Relaxed structures: Fd-3m LuIr2(110) on Fm-3m Au(100)

2 cells of LuIr2(110) on 9 of Au(100), with [1-12] along [011]; the film is strained by +1.7% and −4.2% in the plane and +1.7% along its normal. The learned potential PET-MAD placed the film on the substrate, for up to three pairs of terminations. DFT then relaxed up to 6 Å on each side of the interface, with the rest of the substrate held and the rest of the film rigid, and the same atoms of each slab alone.

The interface (54 Au, 40 Ir and 20 Lu atoms), relaxed in r2SCAN+rVV10:
114
Lattice="-8.722 0 0 -2.9074 -8.722 0 0 0 38.4" pbc="T T F"
Au -10.173 -7.274 7.057
Au -7.266 -7.274 7.057
Au -4.358 -7.274 7.057
Au -10.173 -4.367 7.057
Au -7.266 -4.367 7.057
Au -4.358 -4.367 7.057
Au -7.266 -1.46 7.057
Au -4.358 -1.46 7.057
Au -1.451 -1.46 7.057
Au -8.721 -5.822 9.094
Au -5.814 -5.822 9.094
Au -2.906 -5.822 9.094
Au -8.721 -2.915 9.094
Au -5.814 -2.915 9.094
Au -2.906 -2.915 9.094
Au -8.721 -0.007 9.094
Au -5.814 -0.007 9.094
Au -2.906 -0.007 9.094
Au -10.169 -7.265 11.162
Au -7.262 -7.265 11.162
Au -4.354 -7.265 11.162
Au -10.169 -4.358 11.162
Au -7.262 -4.358 11.162
Au -4.354 -4.358 11.162
Au -7.262 -1.451 11.162
Au -4.354 -1.451 11.162
Au -1.447 -1.451 11.162
Au -11.618 -8.691 13.183
Au -8.738 -8.716 13.19
Au -5.786 -8.666 13.195
Au -8.712 -2.926 13.174
Au -5.829 -2.948 13.195
Au -2.883 -2.92 13.176
Au -8.728 -5.825 13.258
Au -5.802 -5.815 13.254
Au -2.897 -5.817 13.275
Au -4.347 -1.454 15.105
Au -1.373 -1.354 15.2
Au -10.213 -7.388 15.324
Au -7.263 -7.345 15.268
Au -7.307 -4.326 15.342
Au -4.354 -4.276 15.263
Au -10.122 -4.248 15.3
Au -7.346 -1.567 15.254
Au -4.3 -7.33 15.416
Au -5.818 -5.795 17.166
Au -2.809 -2.411 17.165
Au -5.847 -0.479 17.165
Au -8.74 -5.972 17.255
Au -2.882 -5.584 17.262
Au -8.731 -3.037 17.742
Au -11.487 -8.441 17.867
Au -6.114 -8.325 17.946
Au -5.46 -3.281 17.961
Ir -8.655 -7.85 19.395
Ir -2.943 -3.734 19.407
Lu -4.304 -6.434 19.617
Lu -7.321 -5.142 19.608
Lu -7.136 -1.746 19.639
Lu -1.533 -1.133 19.62
Ir -10.169 -5.796 19.661
Ir -4.342 -1.43 19.724
Ir -6.615 -7.915 20.839
Ir -4.986 -3.668 20.846
Ir -10.767 -7.95 20.858
Ir -9.559 -3.651 20.864
Ir -4.349 -8.006 22.006
Ir -7.253 -3.59 22.008
Lu -8.691 -6.319 22.241
Ir -5.8 -5.795 22.25
Lu -2.912 -5.276 22.245
Lu -2.909 -2.02 22.245
Ir -8.708 -1.436 22.183
Lu -5.78 -0.845 22.25
Ir -10.889 -7.973 23.476
Ir -6.521 -8.005 23.465
Ir -9.431 -3.616 23.48
Ir -5.08 -3.586 23.468
Ir -8.708 -7.975 24.84
Lu -4.335 -6.349 24.839
Ir -10.162 -5.796 24.838
Lu -7.266 -5.241 24.84
Ir -2.893 -3.614 24.84
Lu -7.243 -1.988 24.839
Ir -4.347 -1.435 24.838
Lu -1.451 -0.88 24.84
Ir -10.89 -7.975 26.173
Ir -6.529 -7.976 26.174
Ir -9.437 -3.615 26.174
Ir -5.075 -3.614 26.173
Lu -8.691 -6.341 27.523
Ir -5.798 -5.797 27.483
Lu -2.912 -5.255 27.523
Lu -2.877 -1.98 27.523
Ir -8.705 -1.436 27.483
Lu -5.819 -0.893 27.523
Ir -4.346 -7.979 27.601
Ir -7.253 -3.618 27.601
Ir -10.81 -7.96 28.788
Ir -6.606 -8 28.784
Ir -9.513 -3.639 28.784
Ir -4.995 -3.599 28.788
Ir -10.153 -5.801 30.079
Ir -4.338 -1.44 30.079
Lu -4.275 -6.298 30.31
Lu -7.315 -5.305 30.314
Lu -7.182 -1.937 30.31
Lu -1.5 -0.944 30.314
Ir -8.7 -7.986 30.401
Ir -2.885 -3.625 30.401
Ir -11.08 -8.125 31.343
Ir -6.316 -7.834 31.34
Ir -5.265 -3.764 31.343
Ir -9.223 -3.473 31.34

The strained slab of Fd-3m LuIr2(110) alone (40 Ir and 20 Lu atoms), relaxed in r2SCAN+rVV10:
60
Lattice="-8.722 0 0 -2.9074 -8.722 0 0 0 25.6" pbc="T T F"
Ir -8.703 -7.981 6.841
Ir -2.888 -3.62 6.841
Lu -4.231 -6.287 7.044
Lu -7.36 -5.314 7.044
Lu -7.138 -1.926 7.044
Lu -1.546 -0.953 7.044
Ir -10.156 -5.8 7.103
Ir -4.341 -1.439 7.103
Ir -10.861 -8.051 8.106
Ir -6.544 -7.91 8.105
Ir -5.046 -3.69 8.106
Ir -9.452 -3.549 8.105
Ir -4.342 -7.982 9.444
Ir -7.249 -3.621 9.444
Lu -8.711 -6.371 9.584
Ir -5.794 -5.801 9.588
Lu -2.879 -5.229 9.583
Lu -2.897 -2.01 9.584
Ir -8.702 -1.44 9.588
Lu -5.786 -0.867 9.583
Ir -6.553 -8.027 10.765
Ir -10.853 -7.934 10.766
Ir -9.46 -3.666 10.765
Ir -5.038 -3.574 10.766
Ir -8.703 -7.979 12.169
Lu -4.33 -6.353 12.168
Ir -10.157 -5.8 12.166
Lu -7.261 -5.245 12.168
Ir -2.888 -3.618 12.169
Lu -7.238 -1.992 12.168
Ir -4.342 -1.439 12.166
Lu -1.446 -0.884 12.168
Ir -10.885 -7.979 13.501
Ir -6.524 -7.98 13.502
Ir -9.431 -3.619 13.502
Ir -5.07 -3.618 13.501
Ir -5.793 -5.801 14.812
Ir -8.7 -1.44 14.812
Ir -4.341 -7.983 14.929
Lu -8.686 -6.346 14.851
Lu -2.906 -5.259 14.852
Ir -7.248 -3.622 14.929
Lu -2.872 -1.984 14.851
Lu -5.814 -0.898 14.852
Ir -10.805 -7.964 16.117
Ir -6.601 -8.004 16.112
Ir -9.508 -3.643 16.112
Ir -4.99 -3.603 16.117
Ir -10.148 -5.805 17.408
Ir -4.333 -1.444 17.408
Lu -4.269 -6.302 17.638
Lu -7.31 -5.309 17.642
Lu -7.177 -1.941 17.638
Lu -1.495 -0.948 17.642
Ir -8.695 -7.99 17.73
Ir -2.88 -3.629 17.73
Ir -11.075 -8.129 18.671
Ir -6.311 -7.838 18.668
Ir -5.26 -3.768 18.671
Ir -9.218 -3.477 18.668

The interface (54 Au, 40 Ir and 20 Lu atoms), relaxed in r2SCAN+rVV10:
114
Lattice="-8.722 0 0 -2.9074 -8.722 0 0 0 38.4" pbc="T T F"
Au -10.173 -7.274 6.867
Au -7.266 -7.274 6.867
Au -4.358 -7.274 6.867
Au -10.173 -4.367 6.867
Au -7.266 -4.367 6.867
Au -4.358 -4.367 6.867
Au -7.266 -1.46 6.867
Au -4.358 -1.46 6.867
Au -1.451 -1.46 6.867
Au -8.721 -5.822 8.903
Au -5.814 -5.822 8.903
Au -2.906 -5.822 8.903
Au -8.721 -2.915 8.903
Au -5.814 -2.915 8.903
Au -2.906 -2.915 8.903
Au -8.721 -0.007 8.903
Au -5.814 -0.007 8.903
Au -2.906 -0.007 8.903
Au -10.169 -7.265 10.971
Au -7.262 -7.265 10.971
Au -4.354 -7.265 10.971
Au -10.169 -4.358 10.971
Au -7.262 -4.358 10.971
Au -4.354 -4.358 10.971
Au -7.262 -1.451 10.971
Au -4.354 -1.451 10.971
Au -1.447 -1.451 10.971
Au -2.924 -2.947 12.944
Au -5.832 -8.666 12.995
Au -2.912 -8.647 12.987
Au -5.745 -5.799 13.04
Au -8.682 -2.946 12.985
Au -8.713 -8.679 13.052
Au -8.733 -5.87 13.055
Au -2.846 -5.823 13.104
Au -5.822 -2.909 13.05
Au -1.51 -1.516 14.851
Au -7.301 -4.458 15.027
Au -4.317 -1.468 15.044
Au -7.369 -1.289 14.97
Au -7.155 -7.286 15.147
Au -4.202 -4.277 15.109
Au -4.322 -7.275 15.156
Au -10.046 -4.299 15.162
Au -10.235 -7.211 15.444
Au -6.235 -2.776 16.863
Au -0.423 -0.443 17.038
Au -5.626 -5.639 17.056
Au -5.464 -0.154 17.114
Au -2.676 -2.254 17.238
Au -8.463 -5.945 17.332
Au -2.644 -5.361 17.312
Au -5.604 -8.043 18.3
Au -8.544 -3.207 18.282
Ir -10.474 -7.768 18.561
Ir -4.594 -3.723 18.652
Ir -8.039 -7.822 19.571
Ir -2.21 -3.535 19.597
Lu -6.442 -1.715 19.651
Lu -3.709 -6.215 19.826
Lu -6.73 -5.14 19.792
Ir -3.692 -1.348 19.916
Lu -0.817 -0.838 19.866
Ir -9.519 -5.652 19.96
Ir -10.145 -7.854 21.15
Ir -5.979 -7.867 21.16
Ir -8.875 -3.495 21.195
Ir -4.311 -3.509 21.202
Ir -3.686 -7.817 22.331
Ir -6.58 -3.428 22.303
Lu -5.159 -0.756 22.438
Lu -8.052 -6.22 22.474
Ir -5.165 -5.666 22.498
Lu -2.259 -5.126 22.49
Lu -2.24 -1.879 22.48
Ir -8.035 -1.293 22.481
Ir -5.86 -7.869 23.785
Ir -10.229 -7.831 23.77
Ir -8.75 -3.484 23.803
Ir -4.43 -3.486 23.795
Ir -8.041 -7.85 25.125
Lu -3.668 -6.224 25.124
Ir -9.495 -5.67 25.123
Lu -6.599 -5.115 25.125
Ir -2.226 -3.488 25.125
Lu -6.575 -1.863 25.124
Ir -3.68 -1.31 25.123
Lu -0.784 -0.754 25.125
Ir -10.245 -7.859 26.411
Ir -4.43 -3.498 26.411
Ir -5.86 -7.859 26.48
Ir -8.767 -3.497 26.48
Ir -3.688 -7.86 27.809
Lu -8.006 -6.219 27.765
Ir -5.13 -5.683 27.764
Lu -2.23 -5.124 27.771
Ir -6.595 -3.499 27.809
Lu -2.192 -1.858 27.765
Ir -8.038 -1.322 27.764
Lu -5.137 -0.763 27.771
Ir -10.156 -7.856 28.994
Ir -4.341 -3.495 28.994
Ir -5.825 -7.793 29.263
Ir -8.733 -3.431 29.263
Ir -9.516 -5.677 30.247
Ir -3.701 -1.316 30.247
Ir -8.058 -7.869 30.379
Ir -2.243 -3.508 30.379
Lu -3.587 -6.153 30.532
Lu -6.681 -5.151 30.455
Lu -6.495 -1.792 30.532
Lu -0.867 -0.79 30.455
Ir -10.428 -8.002 31.544
Ir -4.614 -3.641 31.544

The strained slab of Fd-3m LuIr2(110) alone (40 Ir and 20 Lu atoms), relaxed in r2SCAN+rVV10:
60
Lattice="-8.722 0 0 -2.9074 -8.722 0 0 0 25.92" pbc="T T F"
Ir -10.504 -8.046 6.517
Ir -4.689 -3.685 6.518
Ir -8.088 -7.874 7.643
Lu -3.601 -6.156 7.572
Ir -2.274 -3.513 7.643
Lu -6.508 -1.795 7.572
Lu -6.682 -5.16 7.706
Lu -0.867 -0.798 7.706
Ir -9.533 -5.69 7.821
Ir -3.719 -1.329 7.82
Ir -5.905 -7.846 8.914
Ir -8.813 -3.484 8.914
Ir -10.188 -7.87 9.065
Ir -4.373 -3.507 9.066
Ir -3.707 -7.814 10.232
Ir -6.614 -3.455 10.231
Lu -8.052 -6.243 10.317
Lu -2.262 -5.133 10.309
Lu -2.237 -1.882 10.317
Lu -5.169 -0.773 10.309
Ir -5.163 -5.673 10.351
Ir -8.071 -1.312 10.351
Ir -5.905 -7.886 11.6
Ir -10.231 -7.848 11.631
Ir -8.812 -3.523 11.601
Ir -4.417 -3.488 11.632
Ir -8.069 -7.863 12.975
Lu -3.696 -6.237 12.974
Ir -9.522 -5.684 12.972
Lu -6.626 -5.128 12.974
Ir -2.254 -3.502 12.975
Lu -6.603 -1.876 12.974
Ir -3.708 -1.323 12.972
Lu -0.811 -0.767 12.974
Ir -10.272 -7.872 14.261
Ir -5.888 -7.872 14.329
Ir -8.795 -3.511 14.329
Ir -4.458 -3.511 14.261
Lu -8.034 -6.233 15.615
Ir -5.158 -5.697 15.613
Lu -2.257 -5.137 15.62
Lu -2.219 -1.872 15.615
Ir -8.065 -1.336 15.613
Lu -5.165 -0.776 15.62
Ir -3.716 -7.873 15.658
Ir -6.623 -3.512 15.658
Ir -10.184 -7.869 16.844
Ir -4.369 -3.508 16.844
Ir -5.853 -7.806 17.112
Ir -8.76 -3.445 17.112
Ir -9.543 -5.69 18.096
Ir -3.729 -1.329 18.096
Ir -8.085 -7.882 18.229
Ir -2.271 -3.521 18.229
Lu -6.709 -5.165 18.304
Lu -0.894 -0.803 18.304
Lu -3.615 -6.166 18.381
Lu -6.522 -1.805 18.381
Ir -10.456 -8.015 19.393
Ir -4.641 -3.654 19.393

The interface (54 Au, 40 Ir and 20 Lu atoms), relaxed in r2SCAN+rVV10:
114
Lattice="-8.722 0 0 -2.9074 -8.722 0 0 0 38.4" pbc="T T F"
Au -10.173 -7.274 7.199
Au -7.266 -7.274 7.199
Au -4.358 -7.274 7.199
Au -10.173 -4.367 7.199
Au -7.266 -4.367 7.199
Au -4.358 -4.367 7.199
Au -7.266 -1.46 7.199
Au -4.358 -1.46 7.199
Au -1.451 -1.46 7.199
Au -8.721 -5.822 9.236
Au -5.814 -5.822 9.236
Au -2.906 -5.822 9.236
Au -8.721 -2.915 9.236
Au -5.814 -2.915 9.236
Au -2.906 -2.915 9.236
Au -8.721 -0.007 9.236
Au -5.814 -0.007 9.236
Au -2.906 -0.007 9.236
Au -10.169 -7.265 11.304
Au -7.262 -7.265 11.304
Au -4.354 -7.265 11.304
Au -10.169 -4.358 11.304
Au -7.262 -4.358 11.304
Au -4.354 -4.358 11.304
Au -7.262 -1.451 11.304
Au -4.354 -1.451 11.304
Au -1.447 -1.451 11.304
Au -8.706 -5.843 13.315
Au -2.938 -5.847 13.337
Au -8.723 -2.863 13.311
Au -5.774 -2.861 13.339
Au -5.802 -8.715 13.379
Au -2.915 -8.707 13.387
Au -5.799 -5.833 13.357
Au -2.91 -2.877 13.351
Au -5.8 -0.004 13.387
Au -1.47 -4.402 15.257
Au -7.245 -4.276 15.257
Au -10.235 -7.29 15.406
Au -7.223 -7.338 15.418
Au -4.354 -4.366 15.354
Au -7.221 -1.405 15.44
Au -1.468 -1.375 15.428
Au -4.335 -1.39 15.58
Au -4.383 -7.325 15.653
Au -8.667 -5.758 17.194
Au -5.907 -5.488 17.327
Au -2.83 -3.144 17.303
Au -8.776 -2.963 17.255
Au -2.871 -5.997 17.663
Au -5.804 -2.629 17.669
Au -10.105 -8.656 17.862
Au -7.098 -8.167 18.107
Au -1.512 -0.438 18.096
Ir -4.809 -6.523 19.444
Ir -3.846 -2.058 19.436
Ir -9.638 -6.559 19.503
Ir -7.747 -2.011 19.49
Ir -7.226 -6.442 20.384
Ir -1.433 -2.127 20.38
Lu -2.813 -4.771 20.456
Lu -5.849 -3.803 20.462
Lu -2.906 -8.157 20.582
Lu -5.748 -0.418 20.583
Ir -5.785 -8.649 20.704
Ir -8.694 -4.286 20.69
Ir -5.154 -6.488 22.047
Ir -3.504 -2.086 22.045
Ir -9.305 -6.436 22.072
Ir -8.072 -2.134 22.061
Ir -2.869 -6.456 23.182
Ir -5.788 -2.12 23.179
Ir -10.143 -8.648 23.312
Lu -7.24 -8.084 23.285
Lu -7.217 -4.825 23.257
Ir -4.329 -4.288 23.265
Lu -1.443 -3.748 23.254
Lu -1.417 -0.49 23.285
Ir -9.457 -6.501 24.691
Ir -5.022 -6.461 24.667
Ir -7.928 -2.076 24.684
Ir -3.638 -2.112 24.668
Ir -5.783 -8.648 25.958
Lu -2.887 -8.092 25.96
Ir -7.237 -6.466 25.961
Lu -2.864 -4.84 25.96
Ir -8.69 -4.287 25.958
Lu -5.794 -3.732 25.96
Ir -1.422 -2.105 25.961
Lu -5.771 -0.479 25.96
Ir -9.423 -6.456 27.304
Ir -5.049 -6.479 27.301
Ir -7.956 -2.118 27.301
Ir -3.609 -2.095 27.304
Ir -10.136 -8.65 28.544
Lu -7.231 -8.082 28.537
Lu -7.242 -4.861 28.534
Ir -4.322 -4.289 28.544
Lu -1.416 -3.721 28.537
Lu -1.427 -0.5 28.534
Ir -2.876 -6.475 28.629
Ir -5.784 -2.114 28.629
Ir -9.425 -6.558 30.039
Ir -5.051 -6.376 30.036
Ir -3.61 -2.197 30.039
Ir -7.958 -2.015 30.036
Ir -5.78 -8.652 30.992
Ir -8.688 -4.29 30.992
Lu -2.988 -8.15 31.088
Lu -2.765 -4.79 31.093
Lu -5.896 -3.789 31.088
Lu -5.673 -0.429 31.093
Ir -7.236 -6.474 31.192
Ir -1.421 -2.113 31.192

The strained slab of Fd-3m LuIr2(110) alone (40 Ir and 20 Lu atoms), relaxed in r2SCAN+rVV10:
60
Lattice="-8.722 0 0 -2.9074 -8.722 0 0 0 25.6" pbc="T T F"
Ir -9.649 -6.574 6.954
Ir -4.84 -6.34 6.953
Ir -3.834 -2.213 6.954
Ir -7.747 -1.979 6.953
Ir -7.245 -6.458 7.857
Ir -1.43 -2.097 7.857
Lu -2.94 -8.137 7.989
Lu -2.827 -4.777 7.99
Lu -5.847 -3.776 7.989
Lu -5.734 -0.416 7.99
Ir -5.79 -8.638 8.191
Ir -8.697 -4.277 8.191
Ir -5.152 -6.489 9.517
Ir -9.336 -6.423 9.518
Ir -8.06 -2.128 9.517
Ir -3.521 -2.062 9.518
Lu -7.256 -8.081 10.731
Ir -2.883 -6.455 10.663
Lu -7.232 -4.83 10.731
Lu -1.442 -3.72 10.731
Ir -5.791 -2.094 10.663
Lu -1.418 -0.469 10.731
Ir -10.152 -8.636 10.76
Ir -4.337 -4.275 10.76
Ir -9.446 -6.471 12.131
Ir -5.044 -6.441 12.129
Ir -7.951 -2.08 12.129
Ir -3.632 -2.11 12.131
Ir -5.791 -8.636 13.425
Lu -2.894 -8.081 13.427
Ir -7.244 -6.455 13.427
Lu -2.872 -4.829 13.426
Ir -8.698 -4.276 13.425
Lu -5.802 -3.72 13.427
Ir -1.429 -2.094 13.427
Lu -5.779 -0.468 13.426
Ir -5.057 -6.467 14.768
Ir -9.431 -6.444 14.771
Ir -7.964 -2.106 14.768
Ir -3.616 -2.083 14.771
Ir -10.144 -8.638 16.01
Lu -7.238 -8.071 16.003
Lu -7.25 -4.85 16
Ir -4.329 -4.277 16.01
Lu -1.424 -3.71 16.003
Lu -1.435 -0.489 16
Ir -2.884 -6.463 16.095
Ir -5.791 -2.102 16.095
Ir -9.433 -6.546 17.505
Ir -5.059 -6.365 17.503
Ir -3.618 -2.185 17.505
Ir -7.966 -2.004 17.503
Ir -5.788 -8.64 18.459
Ir -8.695 -4.279 18.459
Lu -2.996 -8.138 18.554
Lu -2.773 -4.779 18.559
Lu -5.903 -3.777 18.554
Lu -5.681 -0.418 18.559
Ir -7.244 -6.462 18.658
Ir -1.429 -2.101 18.658
